Relaxed structures from a DFT study of an O vacancy near the interface of HfSiO4 on Si(001)

They can include metastable forms and reference structures, such as a clean host or a free molecule. Learned potentials proposed many of the starting structures, and made any amorphous part.

A reaction's end (H5Hf19O87Si123, charge +1), relaxed in r2SCAN:
234
Lattice="10.8885 0 0 0 10.8885 0 -1.2979 0.0441 32.6726" pbc="T T T"
O 9.257 1.467 0.138
O 1.223 3.973 0.063
O 3.604 6.846 0.057
Si 4.834 5.801 0.439
Si 0.259 5.251 0.463
Si 5.639 10.279 0.453
Si 8.109 2.532 0.63
Si 7.449 8.69 0.625
Si 10.359 0.385 0.69
Si 2.297 2.919 0.746
Si 2.563 7.952 0.725
Si 9.334 4.217 1.73
Si 6.491 1.276 1.772
Si 6.466 6.911 1.789
Si 3.856 4.186 1.911
Si 3.852 9.565 1.852
Si 9.203 9.61 1.889
Si 1.056 1.451 2.041
Si 1.116 6.76 2.063
Si 7.905 5.534 3.091
Si 2.484 0.041 3.23
Si 5.209 2.728 3.159
Si 10.577 8.216 3.227
Si 7.871 0.069 3.287
Si 10.595 2.888 3.288
Si 5.143 8.192 3.28
Si 2.521 5.47 3.392
Si 6.582 4.134 4.503
Si 3.822 1.429 4.584
Si 9.242 1.472 4.606
Si 9.209 6.863 4.572
Si 1.099 9.573 4.572
Si 6.515 9.576 4.627
Si 1.093 4.146 4.691
Si 3.841 6.873 4.7
Si 10.635 0.084 5.922
Si 5.239 5.48 5.947
Si 5.164 0.072 5.97
Si 2.462 2.759 5.99
Si 7.9 2.822 5.96
Si 10.596 5.54 5.973
Si 2.446 8.25 5.988
Si 7.883 8.218 5.973
Si 1.093 1.408 7.348
Si 6.539 1.447 7.307
Si 3.844 4.148 7.305
Si 9.256 4.168 7.349
Si 1.079 6.896 7.327
Si 9.273 9.608 7.286
Si 6.549 6.85 7.357
Si 3.805 9.609 7.355
Si 7.91 0.076 8.646
Si 2.473 5.529 8.645
Si 2.451 0.071 8.731
Si -0.265 2.796 8.699
Si 5.197 2.807 8.675
Si 7.91 5.515 8.738
Si 5.174 8.23 8.703
Si -0.264 8.268 8.675
Si 9.233 1.429 10.046
Si 3.85 1.46 10.035
Si 1.129 4.183 10.02
Si 6.569 9.607 10.033
Si 6.529 4.146 10.088
Si 3.801 6.867 10.066
Si 9.284 6.917 10.05
Si 1.078 9.592 10.084
Si -0.303 0.078 11.415
Si 5.222 0.103 11.381
Si 7.875 2.763 11.447
Si 2.521 2.854 11.375
Si 5.171 5.522 11.447
Si -0.228 5.554 11.376
Si 2.443 8.223 11.442
Si 7.922 8.261 11.422
Si 1.123 1.489 12.635
Si 9.279 4.188 12.682
Si 3.866 9.626 12.702
Si 1.083 6.868 12.838
Si 6.566 6.886 12.772
Si 9.23 9.63 12.84
Si 6.51 1.414 12.872
Si 3.839 4.162 12.858
Si 2.479 0.143 13.957
Si -0.193 2.863 13.973
Si 7.927 5.474 14.096
Si 5.228 8.308 14.094
Si 2.468 5.525 14.222
Si -0.306 8.243 14.182
Si 7.86 0.061 14.277
Si 5.173 2.788 14.279
Si 9.361 1.558 15.341
Si 1.179 9.69 15.322
Si 3.671 1.411 15.539
Si 1.046 4.146 15.527
Si 3.92 6.931 15.46
Si 9.186 6.867 15.528
Si 6.631 4.138 15.593
Si 6.502 9.531 15.712
Si -0.084 0.263 16.617
Si 5.63 5.938 16.704
Si 2.701 8.525 16.659
Si 2.03 2.502 16.919
Si 8.37 3.06 16.853
Si -0.4 5.433 16.861
Si 7.339 7.585 16.888
Si 4.805 10.735 16.863
O 0.919 1.327 17.47
O 9.295 4.341 17.462
O 3.7 9.599 17.587
H 10.013 10.335 17.57
O 1.742 7.804 17.759
O 5.349 0.742 18.141
O 8.197 2.066 18.116
H 5.229 5.593 18.09
O 2.41 3.029 18.409
O 7.621 7.54 18.526
H 9.281 5.12 18.886
Hf 0.542 6.984 18.986
O 3.163 0.66 19.626
Si 4.789 1.011 19.619
O -0.38 0.287 19.79
O 9.564 5.541 19.776
O 3.977 7.649 19.772
O 10.002 8.332 19.759
Hf 8.811 1.536 19.919
Hf 1.533 2.043 19.939
O 1.372 9.22 20.022
Hf 3.307 9.458 20.039
O 1.831 6.107 20.11
O 5.099 2.448 20.246
O -0.183 3.106 20.159
O 4.282 5.011 20.229
O 7.443 0.263 20.271
Hf 8.178 7.273 20.386
Si -0.147 9.684 20.411
O 5.159 10.543 20.534
O 8.229 3.407 20.567
Si 3.397 6.334 20.553
Si 9.618 4.133 20.797
Si 4.208 3.601 21.013
O 2.674 3.127 21.096
O 7.59 8.941 21.306
Si 6.586 10.304 21.474
O 7.02 6.158 21.636
O 1.372 0.894 21.87
O -0.446 9.709 21.995
O 9.331 1.489 22.069
O 3.488 6.701 22.108
O 3.128 9.724 22.087
O 9.962 4.714 22.249
O 9.277 7.279 22.285
O 4.87 3.859 22.51
O 5.691 9.162 22.588
Si 2.635 0.283 22.741
O 6.892 0.516 22.657
O 3.819 1.32 22.916
Si 8.036 1.585 23.11
Si 9.648 6 23.209
Hf 7.304 7.915 23.214
Hf -0.191 0.238 23.273
O 7.408 3.055 23.347
Hf 6.55 4.926 23.336
Hf 4.09 8.104 23.354
O 5.669 6.865 23.864
O 8.232 5.871 24.033
O 2.066 7.936 24.034
O 1.82 10.866 24.116
Hf 4.513 2.651 24.228
O 0.024 6.142 24.167
O 8.916 0.903 24.328
O 7.824 9.077 24.636
Si 1.323 6.763 24.891
O -0.256 9.906 24.93
O 5.653 1.287 25.002
O 5.62 4.318 25.146
O 2.428 5.603 25.178
O 3.957 9.177 25.161
O 2.961 3.058 25.356
Hf 1.738 9.373 25.757
Hf 8.86 10.255 25.803
Si 2.501 4.357 26.22
O 0.954 7.611 26.216
Si 5.902 1.063 26.566
Si 4.511 9.243 26.693
O 7.434 0.627 26.891
O 9.813 1.129 26.924
O 1.043 4.281 26.938
O 5.644 8.145 27.059
O 5.033 10.711 27.065
Hf 5.699 4.391 27.241
O 1.171 10.601 27.198
O 5.632 2.462 27.293
O 3.579 4.59 27.432
O 8.971 9.106 27.397
O 3.133 9.071 27.508
O 7.615 4.709 27.727
Si 0.192 0.761 27.808
O 1.122 2.001 28.372
O 5.166 6.131 28.64
Si 5.788 7.634 28.623
Hf 8.389 1.079 28.663
Hf 0.586 4.087 28.79
O 9.558 3.193 28.863
Si 8.465 8.859 28.907
O 3.527 0.831 29.038
Si 8.642 4.59 28.978
O 7.371 7.652 29.003
O -0.927 5.598 29.059
O -0.606 0.296 29.174
O 7.827 10.245 29.437
O 5.253 3.8 29.517
Si 2.302 1.684 29.558
O 1.617 5.708 29.642
O 4.895 8.563 29.575
Hf 3.666 5.038 29.715
Hf 3.345 9.78 29.695
O 7.162 2.06 29.772
O -1.092 8.501 29.825
O 2.402 3.296 29.875
O 1.613 8.775 29.928
O 7.72 4.539 30.318
Si 6.544 3.389 30.421
Hf 0.184 7.022 30.411
O 1.571 0.664 30.595
Hf 0.181 10.104 30.746
O 3.976 5.389 31.591
O 3.858 10.28 31.568
O -0.952 6.118 31.724
H 6.577 8.339 31.926
O 6.104 3.196 31.953
O -1.047 10.819 32.04
O 0.402 8.442 32.062
H 1.706 2.263 32.325

A reaction's end (H5Hf19O87Si123, charge +1), relaxed in r2SCAN:
234
Lattice="10.8885 0 0 0 10.8885 0 -1.2979 0.0441 32.6726" pbc="T T T"
O 9.253 1.458 0.14
O 1.218 3.964 0.064
O 3.6 6.839 0.059
Si 4.832 5.795 0.439
Si 0.258 5.245 0.461
Si 5.637 10.272 0.455
Si 8.107 2.526 0.63
Si 7.445 8.681 0.625
Si 10.356 0.376 0.69
Si 2.293 2.91 0.746
Si 2.56 7.947 0.725
Si 9.332 4.21 1.73
Si 6.489 1.268 1.771
Si 6.463 6.902 1.79
Si 3.853 4.177 1.909
Si 3.85 9.556 1.854
Si 9.2 9.599 1.887
Si 1.053 1.441 2.043
Si 1.113 6.753 2.062
Si 7.901 5.522 3.091
Si 2.48 0.029 3.232
Si 5.204 2.718 3.158
Si 10.572 8.205 3.227
Si 7.868 0.058 3.284
Si 10.592 2.878 3.288
Si 5.139 8.182 3.28
Si 2.517 5.459 3.389
Si 6.577 4.121 4.503
Si 3.818 1.418 4.584
Si 9.238 1.459 4.604
Si 9.205 6.851 4.573
Si 1.094 9.559 4.574
Si 6.512 9.565 4.626
Si 1.09 4.135 4.691
Si 3.837 6.861 4.697
Si 10.629 0.071 5.921
Si 5.232 5.467 5.945
Si 5.16 0.059 5.97
Si 2.457 2.746 5.99
Si 7.894 2.806 5.958
Si 10.592 5.526 5.973
Si 2.443 8.233 5.987
Si 7.878 8.205 5.973
Si 1.086 1.394 7.346
Si 6.535 1.432 7.308
Si 3.839 4.135 7.305
Si 9.252 4.15 7.346
Si 1.078 6.879 7.329
Si 9.267 9.594 7.287
Si 6.543 6.836 7.355
Si 3.8 9.594 7.353
Si 2.444 0.055 8.726
Si 7.903 0.06 8.65
Si -0.272 2.777 8.699
Si 5.193 2.793 8.673
Si 2.465 5.506 8.653
Si 7.904 5.497 8.73
Si 5.166 8.214 8.701
Si -0.265 8.255 8.671
Si 3.84 1.446 10.027
Si 1.12 4.156 10.029
Si 9.284 6.895 10.034
Si 6.559 9.589 10.033
Si 9.229 1.412 10.052
Si 6.527 4.13 10.086
Si 3.795 6.85 10.067
Si 1.073 9.582 10.085
Si -0.307 0.062 11.426
Si 5.206 0.092 11.374
Si 7.87 2.748 11.45
Si 2.509 2.818 11.384
Si -0.242 5.532 11.375
Si 5.168 5.504 11.443
Si 2.431 8.207 11.44
Si 7.928 8.235 11.403
Si 1.116 1.46 12.671
Si 9.275 4.167 12.695
Si 3.851 9.614 12.696
Si 3.833 4.139 12.845
Si 1.067 6.851 12.833
Si 6.586 6.861 12.755
Si 9.225 9.595 12.833
Si 6.499 1.395 12.864
Si 2.458 0.088 14
Si -0.19 2.863 14.001
Si 5.269 8.319 14.044
Si 7.918 5.45 14.111
Si 2.457 5.506 14.197
Si -0.338 8.196 14.195
Si 7.85 0.027 14.25
Si 5.16 2.769 14.268
Si 9.331 1.523 15.309
Si 3.951 6.932 15.357
Si 1.117 9.638 15.378
Si 3.656 1.403 15.534
Si 6.61 4.11 15.596
Si 1.039 4.183 15.556
Si 9.161 6.837 15.568
Si 6.499 9.521 15.708
Si -0.122 0.271 16.628
Si 2.754 8.508 16.592
Si 5.606 5.932 16.68
Si 8.355 3.007 16.83
Si 4.801 10.736 16.848
Si 2.022 2.508 16.907
Si -0.448 5.405 16.949
Si 7.312 7.577 16.911
O 0.9 1.341 17.431
O 9.336 4.218 17.366
O 3.692 9.577 17.547
H 9.972 10.375 17.604
O 1.988 7.463 17.73
H 2.563 6.686 17.828
H 5.114 5.6 18.043
O 5.335 0.732 18.133
O 8.168 2.02 18.096
O 2.417 3.019 18.399
O 7.57 7.545 18.546
Hf 0.388 6.945 19.148
O 3.16 0.655 19.633
Si 4.786 1.018 19.613
O 9.934 8.456 19.695
O -0.314 0.39 19.78
O 3.981 7.671 19.765
Hf 8.825 1.641 19.922
O 1.351 9.173 19.858
Hf 1.516 2.083 19.951
O 9.759 5.795 19.976
O -0.14 3.211 20.149
O 1.862 6.135 20.079
Hf 3.304 9.477 20.083
O 5.098 2.461 20.229
O 4.298 5.036 20.232
O 7.478 0.328 20.289
Si -0.132 9.752 20.338
Hf 8.194 7.261 20.389
O 8.288 3.538 20.481
O 5.18 10.556 20.527
Si 3.419 6.358 20.567
Si 9.668 4.299 20.737
Si 4.222 3.617 21.01
O 2.687 3.155 21.095
O 7.603 8.962 21.315
Si 6.619 10.331 21.461
O 7.022 6.176 21.649
O 1.381 0.946 21.878
O -0.367 9.741 21.933
O 9.333 1.518 22.062
O 3.486 6.734 22.113
O 3.088 9.748 22.081
O 9.921 4.704 22.291
O 9.267 7.326 22.34
O 4.882 3.875 22.505
O 5.678 9.172 22.582
Si 2.635 0.322 22.748
O 6.902 0.517 22.672
O 3.841 1.33 22.91
Si 8.043 1.597 23.108
Si 9.643 6.011 23.225
Hf 7.312 7.939 23.218
Hf -0.187 0.252 23.253
O 7.398 3.061 23.337
Hf 6.569 4.942 23.338
Hf 4.115 8.116 23.379
O 5.669 6.877 23.876
O 2.076 7.95 24.042
O 8.226 5.893 24.059
O 1.818 10.899 24.118
Hf 4.532 2.668 24.226
O 0.028 6.155 24.178
O 8.93 0.919 24.322
O 7.802 9.109 24.648
Si 1.326 6.777 24.896
O -0.255 9.909 24.902
O 5.652 1.292 25.007
O 5.63 4.327 25.149
O 2.435 5.62 25.186
O 3.96 9.208 25.166
O 2.974 3.075 25.347
Hf 1.741 9.387 25.75
Hf 8.87 10.27 25.797
Si 2.509 4.366 26.218
O 0.958 7.628 26.22
Si 5.908 1.073 26.57
Si 4.513 9.26 26.699
O 7.441 0.638 26.888
O 9.817 1.143 26.925
O 1.05 4.283 26.936
O 5.639 8.153 27.057
O 5.043 10.722 27.081
Hf 5.706 4.401 27.24
O 1.166 10.61 27.189
O 5.641 2.471 27.296
O 3.585 4.593 27.433
O 8.981 9.119 27.392
O 3.134 9.087 27.512
O 7.62 4.715 27.731
Si 0.193 0.77 27.808
O 1.126 2.006 28.375
O 5.171 6.136 28.64
Si 5.79 7.641 28.62
Hf 8.392 1.085 28.662
Hf 0.591 4.091 28.787
O 9.563 3.198 28.866
Si 8.47 8.866 28.899
O 3.529 0.836 29.045
Si 8.647 4.594 28.981
O 7.375 7.659 28.992
O -0.923 5.603 29.059
O -0.603 0.301 29.173
O 7.831 10.25 29.433
O 5.257 3.805 29.52
Si 2.304 1.688 29.563
O 1.621 5.712 29.64
O 4.899 8.568 29.575
Hf 3.67 5.041 29.713
Hf 3.346 9.783 29.695
O 7.167 2.064 29.774
O -1.09 8.504 29.821
O 2.404 3.301 29.879
O 1.614 8.778 29.928
O 7.724 4.542 30.322
Si 6.548 3.392 30.423
Hf 0.185 7.023 30.409
O 1.571 0.667 30.596
Hf 0.182 10.105 30.744
O 3.977 5.389 31.591
O 3.856 10.278 31.571
O -0.948 6.114 31.723
H 6.572 8.329 31.925
O 6.107 3.195 31.954
O -1.049 10.814 32.039
O 0.402 8.441 32.061
H 1.701 2.252 32.326

A reaction's end (H5Hf19O87Si123, charge +1), relaxed in r2SCAN:
234
Lattice="10.8885 0 0 0 10.8885 0 -1.2979 0.0441 32.6726" pbc="T T T"
O 9.245 1.45 0.134
O 1.208 3.958 0.056
O 3.589 6.83 0.055
Si 4.823 5.79 0.444
Si 0.249 5.238 0.464
Si 5.635 10.265 0.465
Si 8.1 2.516 0.63
Si 7.437 8.671 0.627
Si 10.349 0.371 0.689
Si 2.281 2.904 0.743
Si 2.555 7.939 0.733
Si 9.323 4.202 1.729
Si 6.482 1.261 1.774
Si 6.452 6.896 1.795
Si 3.843 4.169 1.906
Si 3.844 9.549 1.857
Si 9.194 9.591 1.883
Si 1.043 1.437 2.042
Si 1.105 6.743 2.065
Si 7.891 5.514 3.089
Si 2.47 0.024 3.228
Si 5.193 2.71 3.155
Si 10.563 8.196 3.223
Si 7.86 0.048 3.284
Si 10.581 2.87 3.289
Si 5.129 8.174 3.286
Si 2.508 5.449 3.391
Si 6.566 4.113 4.498
Si 3.808 1.411 4.579
Si 9.227 1.451 4.603
Si 9.194 6.844 4.569
Si 1.084 9.553 4.565
Si 6.503 9.559 4.627
Si 1.079 4.127 4.69
Si 3.824 6.852 4.7
Si 10.619 0.06 5.915
Si 5.223 5.456 5.942
Si 5.148 0.053 5.965
Si 2.447 2.737 5.987
Si 7.881 2.798 5.954
Si 10.579 5.52 5.969
Si 2.425 8.229 5.982
Si 7.868 8.196 5.97
Si 1.076 1.383 7.339
Si 6.521 1.426 7.303
Si 3.828 4.125 7.301
Si 9.238 4.143 7.338
Si 6.532 6.826 7.35
Si 1.058 6.878 7.324
Si 3.786 9.588 7.344
Si 9.258 9.584 7.281
Si 7.894 0.053 8.636
Si 2.456 5.511 8.633
Si 2.429 0.044 8.721
Si -0.283 2.769 8.684
Si 5.179 2.782 8.675
Si 7.891 5.485 8.727
Si -0.29 8.241 8.678
Si 5.152 8.207 8.686
Si 3.826 1.429 10.027
Si 9.217 1.405 10.035
Si 1.109 4.161 9.996
Si 9.254 6.88 10.049
Si 6.55 9.578 10.012
Si 6.513 4.123 10.086
Si 3.784 6.848 10.055
Si 1.059 9.568 10.079
Si -0.326 0.051 11.407
Si 5.206 0.068 11.361
Si 7.863 2.737 11.44
Si 2.497 2.839 11.35
Si -0.249 5.513 11.365
Si 5.154 5.507 11.437
Si 2.421 8.195 11.434
Si 7.877 8.219 11.411
Si 1.091 1.49 12.611
Si 9.263 4.157 12.69
Si 3.856 9.59 12.687
Si 6.49 1.382 12.845
Si 3.82 4.146 12.829
Si 1.062 6.827 12.821
Si 6.526 6.862 12.8
Si 9.193 9.582 12.804
Si 2.496 0.167 13.889
Si -0.218 2.83 13.997
Si 7.916 5.453 14.102
Si -0.349 8.19 14.144
Si 5.165 8.272 14.143
Si 5.169 2.787 14.231
Si 2.442 5.483 14.21
Si 7.813 10.878 14.234
Si 1.176 9.669 15.164
Si 9.306 1.46 15.292
Si 3.68 1.427 15.482
Si 1.037 4.132 15.543
Si 3.86 6.852 15.523
Si 6.628 4.095 15.577
Si 9.17 6.836 15.558
Si 6.471 9.51 15.727
Si -0.074 0.204 16.525
Si 2.658 8.558 16.576
Si 5.634 5.888 16.718
Si 8.356 2.955 16.817
Si 4.768 10.758 16.827
Si 2.036 2.455 16.888
Si -0.452 5.356 16.907
Si 7.322 7.569 16.912
O 0.915 1.275 17.338
O 9.332 4.176 17.337
O 3.607 9.66 17.411
H 0.684 8.773 17.497
H 10.127 10.235 17.543
O 1.361 8.082 17.665
O 8.195 1.979 18.097
H 5.265 5.481 18.093
O 5.236 0.74 18.152
O 2.435 2.891 18.406
O 7.629 7.545 18.544
Hf 0.395 6.817 19.107
O 3.928 7.661 19.212
Si 4.724 0.974 19.655
O 10.048 8.417 19.717
O -0.246 0.35 19.8
O 3.131 0.54 19.789
Hf 8.878 1.606 19.912
O 1.953 6.059 19.909
Hf 1.543 2.031 20
O 9.761 5.737 19.983
O 1.461 9.193 20.123
O -0.133 3.168 20.165
Si 3.509 6.456 20.22
O 7.546 0.288 20.288
O 5.045 2.434 20.261
O 4.373 5.096 20.304
Hf 3.399 9.303 20.301
Hf 8.255 7.26 20.383
Si -0.058 9.723 20.416
O 8.291 3.486 20.49
O 5.231 10.518 20.535
Si 9.666 4.249 20.756
Si 4.218 3.639 21.031
O 2.674 3.213 21.087
O 7.634 8.943 21.318
Si 6.671 10.334 21.462
O 7.076 6.163 21.631
O 3.571 7.408 21.567
O 1.372 0.991 21.969
O -0.411 9.763 21.991
O 9.358 1.536 22.084
O 9.908 4.679 22.308
O 9.303 7.317 22.343
O 3.179 9.861 22.277
O 4.879 3.912 22.527
O 5.75 9.217 22.62
O 6.921 0.55 22.652
Si 2.641 0.411 22.848
O 3.815 1.459 22.961
Si 8.059 1.613 23.111
Si 9.654 6 23.231
Hf 7.335 7.93 23.204
Hf -0.187 0.279 23.291
Hf 6.592 4.944 23.311
O 7.405 3.072 23.351
Hf 4.136 8.21 23.375
O 5.616 6.864 23.762
O 2.138 7.874 23.992
O 8.23 5.913 24.064
O 1.813 0.08 24.212
O 0.05 6.133 24.172
O 8.92 0.923 24.34
Hf 4.579 2.712 24.286
O 7.82 9.077 24.656
Si 1.356 6.753 24.882
O -0.251 9.905 24.931
O 5.676 1.278 25.007
O 5.665 4.379 25.162
O 2.445 5.583 25.184
O 3.967 9.239 25.17
O 3.009 3.059 25.408
Hf 1.739 9.402 25.764
Hf 8.865 10.263 25.805
Si 2.519 4.357 26.248
O 0.987 7.623 26.189
Si 5.917 1.077 26.575
Si 4.519 9.27 26.709
O 7.448 0.644 26.905
O -1.061 1.134 26.933
O 1.058 4.282 26.959
O 5.643 8.156 27.056
O 5.053 10.728 27.095
O 1.165 10.578 27.228
O 5.631 2.488 27.272
Hf 5.719 4.421 27.256
O 8.985 9.121 27.403
O 3.591 4.616 27.458
O 3.138 9.086 27.51
O 7.632 4.714 27.747
Si 0.198 0.761 27.824
O 1.137 1.997 28.378
Si 5.797 7.649 28.624
Hf 8.4 1.084 28.676
O 5.182 6.145 28.653
Hf 0.596 4.083 28.809
O 9.568 3.189 28.884
Si 8.478 8.867 28.912
O 3.544 0.837 29.05
Si 8.655 4.588 29
O 7.381 7.662 28.997
O -0.916 5.595 29.074
O -0.598 0.303 29.19
O 7.839 10.249 29.448
O 5.264 3.81 29.518
Si 2.315 1.684 29.567
O 4.906 8.582 29.572
Hf 3.674 5.044 29.721
O 1.624 5.707 29.655
Hf 3.348 9.787 29.708
O 7.159 2.062 29.767
O -1.081 8.501 29.828
O 2.411 3.296 29.887
O 1.621 8.77 29.941
O 7.728 4.533 30.337
Si 6.546 3.388 30.428
Hf 0.191 7.019 30.426
O 1.586 0.655 30.595
Hf 0.188 10.1 30.755
O 3.98 5.386 31.598
O 3.858 10.274 31.578
O -0.956 6.114 31.729
H 6.556 8.318 31.926
O 6.096 3.183 31.954
O -1.048 10.814 32.041
O 0.397 8.439 32.071
H 1.688 2.245 32.323

A reaction's end (H5Hf19O87Si123, charge +1), relaxed in r2SCAN:
234
Lattice="10.8885 0 0 0 10.8885 0 -1.2979 0.0441 32.6726" pbc="T T T"
O 9.236 1.435 0.134
O 1.202 3.944 0.056
O 3.584 6.819 0.059
Si 4.82 5.78 0.439
Si 0.249 5.23 0.453
Si 5.629 10.256 0.463
Si 8.097 2.509 0.626
Si 7.43 8.656 0.623
Si 10.342 0.356 0.684
Si 2.276 2.89 0.741
Si 2.55 7.931 0.726
Si 9.322 4.19 1.725
Si 6.478 1.25 1.768
Si 6.447 6.879 1.792
Si 3.838 4.155 1.901
Si 3.84 9.535 1.856
Si 9.187 9.575 1.879
Si 1.037 1.419 2.037
Si 1.101 6.732 2.058
Si 7.884 5.494 3.086
Si 2.46 0.003 3.226
Si 5.184 2.691 3.151
Si 10.553 8.177 3.219
Si 7.853 0.03 3.278
Si 10.573 2.851 3.283
Si 5.121 8.154 3.281
Si 2.5 5.432 3.383
Si 6.558 4.091 4.494
Si 3.8 1.388 4.576
Si 9.22 1.429 4.597
Si 9.187 6.821 4.565
Si 1.075 9.53 4.564
Si 6.495 9.537 4.62
Si 1.073 4.105 4.682
Si 3.818 6.83 4.694
Si 10.607 0.035 5.912
Si 7.871 2.771 5.949
Si 5.212 5.431 5.938
Si 5.137 0.025 5.96
Si 2.435 2.713 5.981
Si 10.571 5.492 5.962
Si 2.417 8.201 5.978
Si 7.857 8.171 5.964
Si 1.065 1.357 7.334
Si 6.511 1.395 7.297
Si 3.816 4.097 7.296
Si 9.23 4.113 7.331
Si 1.053 6.843 7.318
Si 6.522 6.799 7.345
Si 3.778 9.558 7.341
Si 9.245 9.557 7.277
Si 7.877 0.019 8.637
Si 2.443 5.472 8.637
Si 2.417 0.014 8.714
Si -0.298 2.737 8.683
Si 5.164 2.748 8.664
Si 7.88 5.454 8.718
Si -0.299 8.206 8.662
Si 5.142 8.174 8.687
Si 3.813 1.397 10.02
Si 9.202 1.37 10.033
Si 1.094 4.12 10.004
Si 9.249 6.847 10.034
Si 6.534 9.545 10.019
Si 6.501 4.086 10.069
Si 3.774 6.809 10.055
Si 1.046 9.529 10.063
Si 5.178 0.034 11.364
Si 7.837 2.7 11.431
Si 2.478 2.786 11.358
Si -0.264 5.483 11.362
Si 5.146 5.458 11.429
Si 2.407 8.164 11.424
Si 7.879 8.18 11.402
Si -0.343 10.889 11.393
Si 1.086 1.402 12.61
Si 9.24 4.121 12.673
Si 3.826 9.556 12.693
Si 6.468 1.343 12.845
Si 3.81 4.097 12.824
Si 1.051 6.801 12.814
Si 6.527 6.821 12.775
Si 9.188 9.54 12.809
Si 2.437 0.067 13.949
Si -0.255 2.751 13.94
Si 7.888 5.403 14.101
Si 5.169 8.231 14.098
Si 5.13 2.721 14.245
Si 2.458 5.474 14.183
Si -0.335 8.172 14.16
Si 7.795 10.838 14.227
Si 9.287 1.415 15.287
Si 1.14 9.606 15.314
Si 1.063 4.032 15.421
Si 3.641 1.345 15.511
Si 3.869 6.865 15.491
Si 9.122 6.854 15.534
Si 6.574 4.057 15.575
Si 6.439 9.463 15.704
Si -0.13 0.184 16.587
Si -0.545 5.196 16.615
Si 5.599 5.861 16.711
Si 2.625 8.453 16.7
Si 8.286 2.894 16.783
Si 2.005 2.429 16.879
Si 7.279 7.545 16.914
Si 4.747 10.68 16.862
O 9.297 4.123 17.26
O 0.878 1.277 17.364
O 3.629 9.563 17.585
H 10.007 10.296 17.606
H 0.251 5.686 17.837
O 1.63 7.737 17.77
O 5.302 0.715 18.117
O 8.141 1.98 18.101
H 5.198 5.505 18.093
O 2.37 2.982 18.361
O 7.577 7.57 18.534
Hf 0.532 7.139 19.248
Si 4.791 1.039 19.606
O 3.162 0.681 19.652
O -0.28 0.449 19.812
O 4.009 7.723 19.788
O 9.935 8.546 19.754
Hf 8.844 1.7 19.934
O 9.778 5.867 19.903
Hf 1.523 2.115 19.978
O -0.123 3.267 20.105
O 1.343 9.184 20.056
Hf 3.317 9.514 20.109
O 5.104 2.493 20.2
O 4.305 5.07 20.219
O 7.504 0.382 20.311
O 1.878 6.245 20.267
O 8.314 3.609 20.431
Hf 8.225 7.301 20.373
Si -0.15 9.827 20.426
O 5.202 10.593 20.534
Si 3.476 6.41 20.604
Si 9.696 4.383 20.672
Si 4.245 3.652 21.002
O 2.707 3.195 21.088
O 7.619 9.003 21.305
Si 6.645 10.376 21.473
O 7.048 6.228 21.649
O 1.406 0.98 21.903
O -0.433 9.839 22.009
O 9.353 1.605 22.078
O 3.139 9.793 22.117
O 9.958 4.759 22.234
O 3.631 6.759 22.151
O 9.309 7.369 22.32
O 4.914 3.913 22.49
O 5.723 9.229 22.602
O 6.931 0.566 22.685
Si 2.668 0.363 22.772
O 3.866 1.385 22.91
Si 8.06 1.657 23.12
Si 9.685 6.046 23.192
Hf 7.366 7.988 23.21
Hf -0.162 0.349 23.304
O 7.398 3.112 23.348
Hf 6.589 5.008 23.335
Hf 4.174 8.172 23.406
O 5.739 6.939 23.912
O 8.275 5.921 24.036
O 2.121 7.987 24.04
O 1.854 0.063 24.146
O 0.075 6.185 24.141
Hf 4.577 2.711 24.226
O 8.947 0.988 24.343
O 7.849 9.155 24.642
Si 1.358 6.814 24.882
O -0.225 9.982 24.932
O 5.666 1.313 25.017
O 5.649 4.378 25.152
O 2.457 5.655 25.195
O 3.985 9.26 25.188
O 3.008 3.112 25.337
Hf 1.762 9.424 25.758
Hf 8.886 10.318 25.809
Si 2.528 4.393 26.215
O 0.967 7.665 26.2
Si 5.92 1.106 26.581
Si 4.536 9.295 26.72
O 7.458 0.682 26.899
O -1.049 1.168 26.941
O 1.068 4.294 26.932
O 5.659 8.183 27.069
O 5.068 10.754 27.111
Hf 5.72 4.437 27.238
O 1.189 10.62 27.222
O 5.644 2.509 27.294
O 3.596 4.619 27.439
O 8.988 9.153 27.395
O 3.155 9.109 27.526
O 7.634 4.734 27.739
Si 0.21 0.784 27.826
O 1.141 2.022 28.387
O 5.185 6.159 28.644
Si 5.805 7.663 28.63
Hf 8.408 1.105 28.676
Hf 0.604 4.105 28.784
O 9.573 3.212 28.878
Si 8.482 8.887 28.903
Si 8.656 4.607 28.991
O 7.39 7.678 29
O 3.546 0.854 29.063
O -0.913 5.616 29.061
O -0.591 0.316 29.188
O 7.843 10.268 29.444
O 5.266 3.827 29.523
Si 2.317 1.704 29.576
O 1.628 5.726 29.637
O 4.912 8.587 29.587
Hf 3.679 5.057 29.711
Hf 3.352 9.796 29.699
O 7.169 2.079 29.774
O -1.077 8.515 29.819
O 2.414 3.317 29.889
O 1.623 8.783 29.936
O 7.732 4.552 30.331
Si 6.551 3.406 30.427
Hf 0.188 7.027 30.411
O 1.582 0.673 30.601
Hf 0.194 10.108 30.748
O 3.979 5.389 31.593
O 3.85 10.276 31.58
O -0.946 6.107 31.72
H 6.55 8.3 31.924
O 6.103 3.194 31.954
O -1.054 10.803 32.036
O 0.399 8.438 32.064
H 1.686 2.232 32.323
